Relaxed structures from a DFT study of these cases:
- a C dangling bond (backed by three Si, a C adatom over a second-layer C) near the interface of SiO2 on the polar faces of 4H-SiC
- a C dangling bond (backed by three Si, a C adatom over a second-layer C) with N in place of the C near the interface of SiO2 on the polar faces of 4H-SiC

They can include metastable forms and reference structures, such as a clean host or a free molecule. Learned potentials proposed many of the starting structures, and made any amorphous part.

A periodic cell (C90H7NO63Si120, charge -2), relaxed in r2SCAN:
281
Lattice="11.0972 0 0 -0.4268 11.089 0 -0.8096 0.6209 25.9901" pbc="T T T"
C 4.056 4.635 0.496
C 4.932 1.633 0.637
C 3.164 7.624 0.62
C 7.957 1.042 0.731
C 1.881 2.381 0.75
C 0.967 5.3 0.722
C 6.153 6.862 0.693
C 8.271 9.028 0.694
C 2.314 10.56 0.749
C 10.847 0.111 0.754
C 10.01 3.051 0.777
C 7.028 3.889 0.77
C 9.179 6.066 0.804
C 0.178 8.288 0.795
C 5.301 9.814 0.772
Si 3.622 2.897 1.228
Si 2.748 5.852 1.17
Si 6.593 2.175 1.347
Si 5.733 5.129 1.291
Si 7.849 7.321 1.348
Si 4.872 8.084 1.33
Si 1.89 8.817 1.339
Si 7.029 10.321 1.269
Si 1.455 0.661 1.375
Si 0.601 3.578 1.381
Si 8.733 4.317 1.387
Si -0.231 6.584 1.432
Si 9.978 9.499 1.373
Si 4.031 11.042 1.356
Si 9.629 1.365 1.491
C 2.744 5.841 3.12
C 1.462 0.667 3.25
C 6.589 2.151 3.229
C 3.614 2.897 3.153
C 5.723 5.11 3.187
C 7.87 7.317 3.225
C 4.872 8.07 3.209
C 1.899 8.803 3.222
C 7.029 10.311 3.185
C 4.03 11.034 3.23
C 9.596 1.387 3.322
C 0.612 3.607 3.255
C 8.73 4.355 3.256
C -0.229 6.57 3.281
C 9.993 9.52 3.25
Si 5.304 3.386 3.843
Si 2.333 4.123 3.824
Si 4.443 6.338 3.826
Si 6.586 8.568 3.838
Si 6.165 0.429 3.863
Si 3.179 1.176 3.854
Si 0.204 1.894 3.922
Si 8.293 2.632 3.894
Si 10.438 4.842 3.896
Si 7.432 5.593 3.857
Si 1.488 7.071 3.853
Si 9.575 7.802 3.889
Si 3.6 9.306 3.865
Si 0.613 10.024 3.878
Si 8.721 10.751 3.901
C 6.162 0.419 5.748
C 3.178 1.17 5.746
C 5.306 3.38 5.736
C 2.332 4.122 5.73
C 7.435 5.593 5.742
C 4.447 6.339 5.723
C 1.482 7.072 5.742
C 6.585 8.562 5.731
C 0.194 1.896 5.789
C 8.291 2.632 5.769
C 10.434 4.847 5.768
C 9.576 7.805 5.763
C 3.599 9.303 5.752
C 0.615 10.027 5.762
C 8.719 10.757 5.775
Si 1.476 0.665 6.404
Si 9.574 1.399 6.404
Si 6.579 2.141 6.39
Si 3.606 2.889 6.39
Si 0.627 3.625 6.399
Si 8.72 4.36 6.391
Si 5.724 5.107 6.374
Si 2.753 5.842 6.386
Si -0.229 6.576 6.386
Si 7.86 7.323 6.377
Si 4.877 8.065 6.375
Si 1.898 8.797 6.397
Si 10.005 9.529 6.404
Si 7.008 10.278 6.399
Si 4.029 11.026 6.397
C 5.721 5.107 8.248
C 7.857 7.328 8.244
C 1.474 0.666 8.276
C 9.573 1.399 8.269
C 6.576 2.135 8.263
C 3.606 2.881 8.273
C 0.628 3.624 8.27
C 8.72 4.36 8.257
C 2.747 5.843 8.268
C -0.231 6.578 8.253
C 4.876 8.064 8.255
C 1.895 8.797 8.277
C 10.007 9.532 8.272
C 7.005 10.281 8.273
C 4.025 11.023 8.283
Si 7.864 0.919 8.925
Si 1.903 2.391 8.931
Si 10.015 3.122 8.906
Si 6.997 3.863 8.88
Si 4.017 4.605 8.919
Si 1.041 5.348 8.924
Si 9.148 6.101 8.873
Si 6.153 6.833 8.899
Si 3.178 7.566 8.922
Si 0.186 8.293 8.92
Si 8.291 9.051 8.907
Si 5.3 9.784 8.925
Si 2.319 10.525 8.933
Si -0.663 11.262 8.915
Si 4.88 1.654 8.953
C 6.984 3.857 10.732
C 9.141 6.11 10.724
C 7.869 0.922 10.81
C 1.908 2.39 10.81
C 10.015 3.121 10.774
C 4.012 4.605 10.797
C 1.038 5.343 10.811
C 6.147 6.836 10.775
C 3.179 7.57 10.813
C 0.181 8.278 10.804
C 8.288 9.057 10.776
C 5.298 9.785 10.814
C 2.312 10.526 10.811
C -0.66 11.261 10.781
C 4.884 1.652 10.871
Si 8.69 4.384 11.3
Si 9.594 1.397 11.447
Si 5.739 5.101 11.404
Si 7.858 7.317 11.41
Si 1.884 8.799 11.437
Si 10.006 9.537 11.407
Si 7.011 10.283 11.436
Si 1.452 0.682 11.476
Si 6.616 2.164 11.488
Si 3.593 2.897 11.503
Si 0.623 3.607 11.456
Si 2.746 5.843 11.452
Si -0.274 6.539 11.451
Si 4.888 8.063 11.467
Si 4.011 10.998 11.489
C 8.637 4.42 13.064
C 5.725 5.098 13.225
C 7.86 7.34 13.247
C 1.433 0.703 13.319
C 9.577 1.356 13.317
C 0.654 3.631 13.316
C 2.756 5.873 13.344
C 1.862 8.794 13.302
C 10.015 9.527 13.267
C 6.996 10.289 13.313
C 6.645 2.176 13.423
C 3.596 2.908 13.446
C -0.308 6.492 13.363
C 4.897 8.064 13.398
C 4.01 10.981 13.395
Si 8.498 2.786 13.909
Si 5.357 3.427 13.947
Si 10.263 4.628 13.899
Si 4.511 6.303 13.9
Si 1.396 7.069 13.909
Si 9.558 7.788 13.855
Si 6.643 8.551 13.949
Si 0.607 10.072 13.895
Si 8.726 10.753 13.884
Si 6.158 0.436 13.96
Si 3.125 1.142 13.953
Si 2.273 4.186 14.001
Si 3.541 9.22 14.028
Si 7.458 5.584 14.058
Si -0.003 2.083 14.229
N 9.813 3.293 15.019
H 1.282 7.149 15.36
O 4.707 6.177 15.539
O 9.509 7.958 15.488
O 8.729 10.539 15.532
O 6.05 0.4 15.583
O 3.022 0.979 15.598
O 5.482 3.605 15.586
O 2.054 4.452 15.637
O 6.955 8.618 15.593
O 0.706 10.16 15.557
O 3.336 8.942 15.66
O 0.503 1.603 15.778
Si 8.464 9.035 16.108
Si 1.602 0.49 16.229
Si 5.267 4.952 16.462
Si 6.236 0.741 17.127
H 10.478 1.766 17.114
Si 2.473 5.106 17.063
O 2.459 6.726 17.103
Si 3.101 8.216 17.101
O 7.462 1.773 17.291
O 3.963 4.588 17.405
O 6.313 5.313 17.646
O 8.74 9.001 17.686
O 4.907 1.448 17.752
O 4.565 8.166 17.783
O 1.322 11.459 17.841
O 6.093 10.41 17.878
O 10.048 1.529 17.959
O 2.127 9.046 18.109
Si 8.636 2.171 18.326
O 1.565 4.558 18.301
O 8.739 3.789 18.471
Si 5.599 9.058 18.622
O 8.988 6.508 18.673
Si 8.408 8.003 18.903
Si 1.528 10.29 18.948
O 6.798 8.061 19.046
Si 4.599 2.217 19.142
Si 5.905 5.044 19.219
O 3.038 2.598 19.316
O 5.535 3.481 19.416
Si 8.72 5.09 19.422
Si 1.921 3.706 19.633
O 8.171 1.492 19.744
H 4.854 5.921 19.731
O 0.104 10.01 19.661
O 4.887 9.538 19.985
O 7.256 5.247 20.103
O 0.564 3.004 20.186
O 9.063 8.601 20.25
O 2.537 10.64 20.197
O 5.002 1.156 20.295
O 9.821 4.877 20.594
Si 4.095 10.754 20.663
Si -0.998 9.704 20.794
O 2.445 4.672 20.869
Si 8.681 1.191 21.233
Si -0.502 3.617 21.251
O 9.259 11.002 21.282
O 9.546 2.487 21.71
O 1.057 6.722 21.748
O -0.251 9.041 22.08
O 7.373 0.954 22.196
Si 1.652 5.263 22.154
O 4.553 10.663 22.222
O 0.406 4.241 22.472
Si 0.187 7.651 22.747
Si 5.646 11.54 23.048
O 9.964 6.799 23.196
O 2.527 5.519 23.5
O 5.228 1.581 23.815
O 1.13 7.924 24.045
O 8.828 4.463 24.096
O 4.104 3.704 24.218
O 9.76 2.034 24.312
O 5.076 5.993 24.305
O 3.927 8.18 24.264
O 6.665 8.258 24.274
O 2.384 10.116 24.329
O 8.717 10.37 24.331
O 6.179 10.678 24.299
O 0.001 11.249 24.326
O 2.629 1.581 24.358
Si 9.589 5.88 24.464
Si 3.671 5.181 24.599
Si 4.082 2.206 24.741
Si 5.314 7.516 24.817
Si 2.432 8.56 24.763
Si 7.315 9.678 24.832
Si 1.5 11.322 24.899
Si 9.632 11.628 24.881
Si 8.795 3.125 25.041
O 7.44 2.148 25.321
O -0.097 5.667 25.28
O 8.544 6.767 25.344
H 0.988 3.015 25.645
H 6.25 4.497 25.666
H -0.653 8.862 25.69
H 4.462 10.446 25.67

A periodic cell (C90H7NO63Si120, charge -1, net moment 1 μB), relaxed in r2SCAN:
281
Lattice="11.0972 0 0 -0.4268 11.089 0 -0.8096 0.6209 25.9901" pbc="T T T"
C 4.057 4.636 0.498
C 4.932 1.634 0.639
C 3.167 7.625 0.622
C 7.958 1.042 0.732
C 0.968 5.301 0.723
C 6.155 6.863 0.694
C 8.273 9.028 0.696
C 10.848 0.112 0.756
C 1.883 2.382 0.752
C 10.011 3.051 0.78
C 7.03 3.89 0.772
C 9.18 6.067 0.808
C 0.18 8.289 0.797
C 5.302 9.815 0.775
C 2.316 10.561 0.751
Si 3.624 2.898 1.228
Si 2.75 5.853 1.169
Si 6.594 2.176 1.346
Si 5.735 5.13 1.29
Si 7.851 7.321 1.348
Si 4.874 8.085 1.329
Si 1.892 8.818 1.338
Si 7.031 10.321 1.268
Si 1.456 0.661 1.374
Si 0.602 3.579 1.381
Si 8.735 4.318 1.387
Si -0.229 6.585 1.432
Si 9.98 9.5 1.373
Si 4.032 11.043 1.356
Si 9.631 1.365 1.491
C 2.746 5.842 3.123
C 6.592 2.152 3.231
C 3.617 2.899 3.156
C 5.725 5.111 3.189
C 7.872 7.318 3.228
C 4.875 8.071 3.212
C 1.901 8.804 3.224
C 7.031 10.312 3.188
C 4.032 11.035 3.233
C 1.464 0.668 3.252
C 9.598 1.388 3.325
C 0.614 3.609 3.257
C 8.732 4.356 3.259
C -0.226 6.571 3.284
C 9.996 9.521 3.253
Si 5.306 3.387 3.841
Si 2.335 4.124 3.822
Si 4.445 6.34 3.823
Si 6.589 8.57 3.836
Si 6.167 0.43 3.861
Si 3.182 1.178 3.852
Si 0.206 1.895 3.92
Si 8.295 2.633 3.892
Si 10.441 4.843 3.894
Si 7.435 5.593 3.855
Si 1.491 7.072 3.851
Si 9.578 7.803 3.887
Si 3.602 9.307 3.863
Si 0.615 10.026 3.876
Si 8.724 10.752 3.899
C 3.181 1.172 5.749
C 5.309 3.381 5.738
C 2.335 4.123 5.733
C 7.438 5.595 5.745
C 4.45 6.341 5.725
C 1.485 7.073 5.745
C 6.588 8.564 5.733
C 6.165 0.42 5.751
C 0.197 1.897 5.792
C 8.294 2.633 5.771
C 10.437 4.848 5.771
C 9.58 7.807 5.766
C 3.602 9.304 5.754
C 0.618 10.028 5.765
C 8.722 10.758 5.778
Si 1.479 0.667 6.401
Si 9.577 1.4 6.401
Si 6.582 2.142 6.386
Si 3.609 2.89 6.386
Si 0.63 3.626 6.396
Si 8.723 4.361 6.386
Si 5.727 5.108 6.369
Si 2.756 5.844 6.382
Si -0.225 6.577 6.381
Si 7.863 7.325 6.371
Si 4.879 8.067 6.37
Si 1.901 8.799 6.393
Si 10.009 9.531 6.399
Si 7.011 10.279 6.395
Si 4.031 11.028 6.393
C 7.862 7.33 8.246
C 1.478 0.667 8.278
C 9.577 1.401 8.272
C 6.579 2.137 8.266
C 3.61 2.882 8.276
C 0.631 3.625 8.275
C 8.724 4.361 8.26
C 5.724 5.108 8.252
C 2.751 5.844 8.27
C -0.226 6.579 8.255
C 4.879 8.067 8.256
C 1.899 8.798 8.279
C 10.011 9.534 8.274
C 7.008 10.283 8.276
C 4.028 11.025 8.286
Si 7.868 0.92 8.92
Si 4.883 1.655 8.95
Si 1.908 2.391 8.927
Si 10.018 3.123 8.9
Si 7.001 3.863 8.873
Si 4.02 4.606 8.912
Si 1.045 5.349 8.919
Si 9.154 6.102 8.865
Si 6.155 6.836 8.888
Si 3.181 7.568 8.917
Si 0.191 8.295 8.915
Si 8.295 9.055 8.898
Si 5.302 9.787 8.921
Si 2.323 10.526 8.93
Si -0.658 11.264 8.911
C 6.99 3.859 10.736
C 9.147 6.11 10.725
C 7.873 0.923 10.812
C 1.914 2.392 10.812
C 10.018 3.122 10.779
C 4.013 4.607 10.803
C 1.043 5.344 10.812
C 6.151 6.84 10.773
C 3.183 7.572 10.815
C 0.186 8.28 10.805
C 8.293 9.063 10.777
C 5.3 9.787 10.816
C 2.315 10.529 10.814
C -0.656 11.263 10.783
C 4.887 1.654 10.877
Si 8.7 4.38 11.283
Si 9.598 1.393 11.444
Si 0.631 3.607 11.448
Si 5.733 5.102 11.372
Si -0.263 6.542 11.444
Si 7.865 7.331 11.374
Si 1.888 8.803 11.435
Si 10.014 9.539 11.404
Si 7.01 10.287 11.433
Si 1.457 0.683 11.473
Si 6.618 2.161 11.483
Si 3.598 2.896 11.506
Si 2.749 5.849 11.452
Si 4.887 8.068 11.462
Si 4.013 10.999 11.489
C 8.646 4.419 13.071
C 5.725 5.104 13.22
C 7.866 7.353 13.237
C 1.434 0.71 13.321
C 9.585 1.352 13.32
C 0.66 3.625 13.309
C 1.864 8.798 13.302
C 10.018 9.526 13.269
C 6.999 10.29 13.314
C 6.655 2.176 13.425
C 2.761 5.875 13.352
C -0.3 6.488 13.363
C 4.897 8.067 13.401
C 4.012 10.984 13.4
C 3.606 2.916 13.465
Si 7.446 5.611 13.784
Si 8.506 2.766 13.914
Si 10.292 4.626 13.898
Si 4.503 6.316 13.911
Si 1.402 7.077 13.914
Si 9.58 7.793 13.856
Si 0.612 10.075 13.899
Si 8.728 10.748 13.889
Si 6.158 0.435 13.967
Si 3.129 1.143 13.964
Si 5.37 3.419 13.956
Si 2.27 4.189 14.006
Si 6.631 8.567 13.952
Si 3.538 9.226 14.036
Si 0.022 2.063 14.215
N 9.808 3.31 15.01
H 1.278 7.158 15.364
O 4.752 6.169 15.541
O 9.491 7.93 15.486
O 8.729 10.523 15.533
O 6.052 0.402 15.586
O 3.019 0.978 15.605
O 5.573 3.653 15.582
O 2.004 4.464 15.632
O 6.957 8.594 15.588
O 0.702 10.162 15.558
O 3.333 8.931 15.661
O 0.504 1.605 15.773
Si 8.462 9.023 16.117
Si 1.598 0.489 16.24
Si 5.206 4.934 16.501
Si 6.234 0.739 17.137
H 10.47 1.785 17.12
Si 2.417 5.099 17.071
O 2.463 6.716 17.098
Si 3.093 8.214 17.111
O 7.466 1.766 17.289
O 3.901 4.536 17.381
O 4.905 1.458 17.746
O 6.27 5.316 17.651
O 8.737 8.987 17.689
O 4.558 8.161 17.785
O 1.314 11.456 17.847
O 6.084 10.402 17.877
O 10.045 1.538 17.963
O 2.112 9.041 18.107
Si 8.63 2.169 18.337
O 1.524 4.554 18.311
O 8.72 3.791 18.466
Si 5.59 9.055 18.632
O 8.975 6.5 18.672
Si 8.401 7.997 18.916
O 6.79 8.056 19.045
Si 1.516 10.284 18.957
Si 4.583 2.213 19.143
Si 5.897 5.044 19.241
O 3.022 2.599 19.303
O 5.516 3.483 19.411
Si 8.718 5.084 19.431
Si 1.9 3.698 19.643
O 8.164 1.49 19.749
H 4.841 5.92 19.738
O 0.089 10.004 19.657
O 4.875 9.535 19.989
O 7.252 5.245 20.109
O 0.551 2.988 20.197
O 2.526 10.631 20.201
O 4.987 1.15 20.289
O 9.055 8.595 20.258
O 9.819 4.868 20.595
Si 4.083 10.75 20.672
Si 10.093 9.701 20.803
O 2.433 4.668 20.867
Si 8.672 1.187 21.242
Si -0.509 3.609 21.266
O 9.252 10.999 21.282
O 9.532 2.486 21.718
O 1.053 6.719 21.749
O -0.251 9.039 22.082
O 7.362 0.948 22.196
Si 1.648 5.262 22.159
O 4.545 10.663 22.226
O 0.402 4.238 22.478
Si 0.187 7.65 22.752
Si 5.64 11.536 23.056
O 9.963 6.798 23.198
O 2.528 5.518 23.499
O 5.225 1.579 23.82
O 1.133 7.923 24.047
O 8.829 4.464 24.098
O 4.105 3.705 24.22
O 9.762 2.035 24.314
O 5.078 5.993 24.306
O 3.93 8.181 24.265
O 6.67 8.256 24.275
O 2.386 10.117 24.331
O 8.716 10.372 24.331
O 6.176 10.673 24.303
O 0.001 11.246 24.328
O 2.627 1.584 24.361
Si 9.589 5.88 24.467
Si 3.673 5.181 24.6
Si 4.08 2.207 24.744
Si 5.317 7.516 24.818
Si 2.435 8.562 24.763
Si 7.317 9.677 24.833
Si 1.5 11.322 24.9
Si 9.633 11.629 24.882
Si 8.796 3.125 25.043
O 7.442 2.146 25.323
O -0.095 5.667 25.282
O 8.546 6.768 25.348
H 0.99 3.016 25.647
H 6.252 4.498 25.668
H -0.651 8.862 25.692
H 4.463 10.447 25.672

A periodic cell (C90H7NO63Si120), relaxed in r2SCAN:
281
Lattice="11.0972 0 0 -0.4268 11.089 0 -0.8096 0.6209 25.9901" pbc="T T T"
C 4.06 4.633 0.501
C 4.931 1.632 0.642
C 3.169 7.623 0.622
C 7.96 1.04 0.73
C 0.97 5.3 0.722
C 6.157 6.861 0.695
C 8.275 9.026 0.695
C 10.85 0.11 0.756
C 1.885 2.38 0.753
C 10.013 3.049 0.778
C 7.032 3.888 0.771
C 9.182 6.065 0.808
C 0.182 8.287 0.797
C 5.303 9.814 0.776
C 2.317 10.558 0.752
Si 3.625 2.896 1.228
Si 2.753 5.851 1.164
Si 6.595 2.173 1.341
Si 5.737 5.128 1.288
Si 7.852 7.32 1.345
Si 4.876 8.083 1.326
Si 1.895 8.816 1.336
Si 7.032 10.319 1.263
Si 1.458 0.659 1.372
Si 0.604 3.577 1.376
Si 8.737 4.315 1.383
Si -0.226 6.583 1.428
Si 9.982 9.498 1.369
Si 4.032 11.041 1.355
Si 9.633 1.363 1.487
C 2.749 5.841 3.121
C 6.593 2.148 3.23
C 3.619 2.896 3.158
C 5.727 5.109 3.19
C 7.874 7.317 3.229
C 4.877 8.07 3.212
C 1.904 8.803 3.227
C 7.033 10.309 3.185
C 4.033 11.034 3.236
C 1.467 0.666 3.254
C 9.601 1.385 3.324
C 0.618 3.606 3.256
C 8.735 4.354 3.257
C -0.222 6.57 3.283
C 9.999 9.519 3.253
Si 5.308 3.384 3.837
Si 2.34 4.123 3.816
Si 7.437 5.592 3.848
Si 4.447 6.339 3.818
Si 1.496 7.07 3.846
Si 6.59 8.569 3.831
Si 6.17 0.426 3.855
Si 3.184 1.176 3.852
Si 0.209 1.893 3.914
Si 8.297 2.63 3.883
Si 10.445 4.841 3.885
Si 9.581 7.802 3.883
Si 3.605 9.305 3.86
Si 0.618 10.024 3.875
Si 8.725 10.748 3.892
C 6.169 0.414 5.75
C 5.312 3.378 5.74
C 2.343 4.123 5.73
C 7.441 5.594 5.742
C 4.452 6.342 5.724
C 1.493 7.072 5.744
C 6.588 8.563 5.732
C 3.183 1.171 5.757
C 0.2 1.895 5.791
C 8.296 2.629 5.766
C 10.443 4.847 5.766
C 9.584 7.805 5.767
C 3.606 9.302 5.757
C 0.62 10.027 5.772
C 8.723 10.751 5.775
Si 1.48 0.667 6.402
Si 9.578 1.392 6.382
Si 6.585 2.134 6.373
Si 3.612 2.891 6.385
Si 0.64 3.627 6.377
Si 8.727 4.359 6.368
Si 5.728 5.11 6.357
Si 2.762 5.842 6.38
Si -0.216 6.577 6.368
Si 7.863 7.326 6.359
Si 4.883 8.065 6.37
Si 1.906 8.796 6.389
Si 10.009 9.529 6.398
Si 7.014 10.275 6.394
Si 4.036 11.024 6.389
C 8.73 4.357 8.247
C 5.724 5.113 8.241
C -0.211 6.582 8.245
C 7.86 7.333 8.236
C 1.478 0.67 8.294
C 9.576 1.388 8.255
C 6.58 2.124 8.257
C 3.613 2.885 8.288
C 0.646 3.629 8.256
C 2.758 5.841 8.282
C 4.886 8.063 8.268
C 1.906 8.796 8.282
C 10.01 9.534 8.286
C 7.014 10.279 8.288
C 4.034 11.02 8.289
Si 10.043 3.102 8.843
Si 6.985 3.856 8.83
Si 9.163 6.12 8.821
Si 7.873 0.917 8.917
Si 4.882 1.651 8.943
Si 1.909 2.401 8.929
Si 4.033 4.609 8.922
Si 1.052 5.347 8.914
Si 6.163 6.831 8.892
Si 3.188 7.566 8.921
Si 0.197 8.3 8.907
Si 8.295 9.045 8.909
Si 5.308 9.783 8.926
Si 2.33 10.522 8.921
Si -0.665 11.265 8.912
C 10.055 3.09 10.701
C 6.975 3.846 10.678
C 9.162 6.126 10.668
C 7.877 0.923 10.832
C 1.906 2.41 10.839
C 4.037 4.61 10.834
C 1.049 5.343 10.828
C 6.166 6.828 10.793
C 3.192 7.567 10.83
C 0.191 8.294 10.802
C 8.293 9.043 10.808
C 5.308 9.783 10.832
C 2.325 10.524 10.81
C -0.67 11.274 10.807
C 4.879 1.651 10.876
Si 8.73 4.354 11.052
Si 1.471 0.675 11.42
Si 5.773 5.091 11.399
Si -0.262 6.559 11.41
Si 7.882 7.295 11.401
Si 1.895 8.798 11.432
Si 10.011 9.543 11.41
Si 9.585 1.429 11.458
Si 6.606 2.166 11.458
Si 3.6 2.902 11.512
Si 0.599 3.622 11.463
Si 2.763 5.844 11.467
Si 4.901 8.059 11.475
Si 7.018 10.279 11.452
Si 4.02 10.997 11.489
C 8.736 4.337 12.769
C 1.475 0.677 13.277
C 5.825 5.075 13.288
C -0.297 6.524 13.324
C 7.903 7.256 13.31
C 1.874 8.793 13.307
C 10.013 9.562 13.281
C 7.02 10.277 13.342
C 6.626 2.184 13.401
C 0.55 3.628 13.428
C 2.783 5.857 13.374
C 4.919 8.052 13.419
C 4.019 10.98 13.41
C 9.58 1.464 13.45
C 3.579 2.921 13.477
Si 10.153 4.775 13.84
Si 7.662 5.406 13.787
Si 8.364 2.914 13.866
Si 4.558 6.296 13.942
Si 1.417 7.068 13.917
Si 9.594 7.818 13.872
Si 0.615 10.045 13.903
Si 8.725 10.783 13.949
Si 6.17 0.428 13.981
Si 3.163 1.145 13.977
Si 0.226 1.873 14.009
Si 5.346 3.412 13.983
Si 6.661 8.522 13.985
Si 3.554 9.214 14.048
Si 2.239 4.197 14.062
N 8.725 4.384 15.108
H 1.259 7.147 15.363
O 9.537 7.958 15.501
O 0.668 10.215 15.549
O 6.045 0.433 15.595
O 2.96 1.022 15.608
O 5.524 3.628 15.611
O 4.794 6.162 15.57
O 6.987 8.57 15.616
O 8.73 10.528 15.58
O 0.438 1.666 15.666
O 1.984 4.482 15.676
O 3.323 8.941 15.664
Si 1.532 0.547 16.239
Si 8.484 9.018 16.154
Si 5.191 4.914 16.544
H 10.409 1.813 17.106
Si 2.397 5.129 17.115
O 2.444 6.746 17.109
Si 3.077 8.244 17.127
Si 6.218 0.755 17.157
O 7.445 1.787 17.309
O 3.876 4.557 17.416
O 6.264 5.298 17.68
O 8.751 8.979 17.721
O 4.882 1.466 17.758
O 4.541 8.179 17.794
O 1.227 11.509 17.839
O 10.014 1.548 17.948
O 6.071 10.411 17.876
O 2.088 9.107 18.077
O 1.499 4.58 18.343
Si 8.601 2.173 18.375
O 8.712 3.784 18.531
Si 5.574 9.071 18.646
O 8.954 6.503 18.709
Si 8.387 8.001 18.954
Si 1.476 10.328 18.951
O 6.775 8.073 19.057
Si 4.557 2.223 19.159
O 2.992 2.603 19.296
Si 5.884 5.049 19.275
O 5.489 3.491 19.432
Si 8.703 5.091 19.478
Si 1.879 3.702 19.667
O 0.058 10.021 19.652
O 8.156 1.451 19.763
H 4.828 5.936 19.754
O 4.842 9.554 19.989
O 7.233 5.249 20.148
O 0.524 2.997 20.208
O 2.499 10.673 20.181
O 4.968 1.164 20.302
O 9.035 8.608 20.291
O 9.809 4.889 20.637
Si 4.053 10.767 20.68
Si 10.086 9.709 20.824
O 2.43 4.655 20.889
Si 8.661 1.181 21.267
Si -0.526 3.617 21.292
O 9.259 11.009 21.316
O 9.501 2.498 21.722
O 1.052 6.711 21.755
O -0.232 9.041 22.081
O 7.345 0.936 22.204
Si 1.643 5.257 22.18
O 4.516 10.668 22.231
O 0.398 4.232 22.5
Si 0.191 7.649 22.756
Si 5.622 11.527 23.065
O 9.962 6.805 23.201
O 2.524 5.52 23.514
O 5.222 1.574 23.832
O 8.831 4.464 24.097
O 1.136 7.922 24.05
O 4.102 3.702 24.22
O 9.766 2.034 24.312
O 5.079 5.989 24.309
O 3.934 8.18 24.265
O 6.675 8.247 24.275
O 2.389 10.117 24.331
O 8.71 10.374 24.329
O 6.163 10.657 24.304
O 0 11.237 24.328
O 2.62 1.584 24.363
Si 9.59 5.881 24.466
Si 3.675 5.179 24.605
Si 4.073 2.206 24.747
Si 5.32 7.513 24.816
Si 2.44 8.561 24.763
Si 7.316 9.671 24.831
Si 1.499 11.319 24.899
Si 9.632 11.626 24.88
Si 8.798 3.123 25.039
O 7.446 2.141 25.321
O -0.094 5.665 25.281
O 8.548 6.767 25.35
H 0.994 3.012 25.648
H 6.253 4.496 25.667
H -0.647 8.861 25.691
H 4.46 10.446 25.674
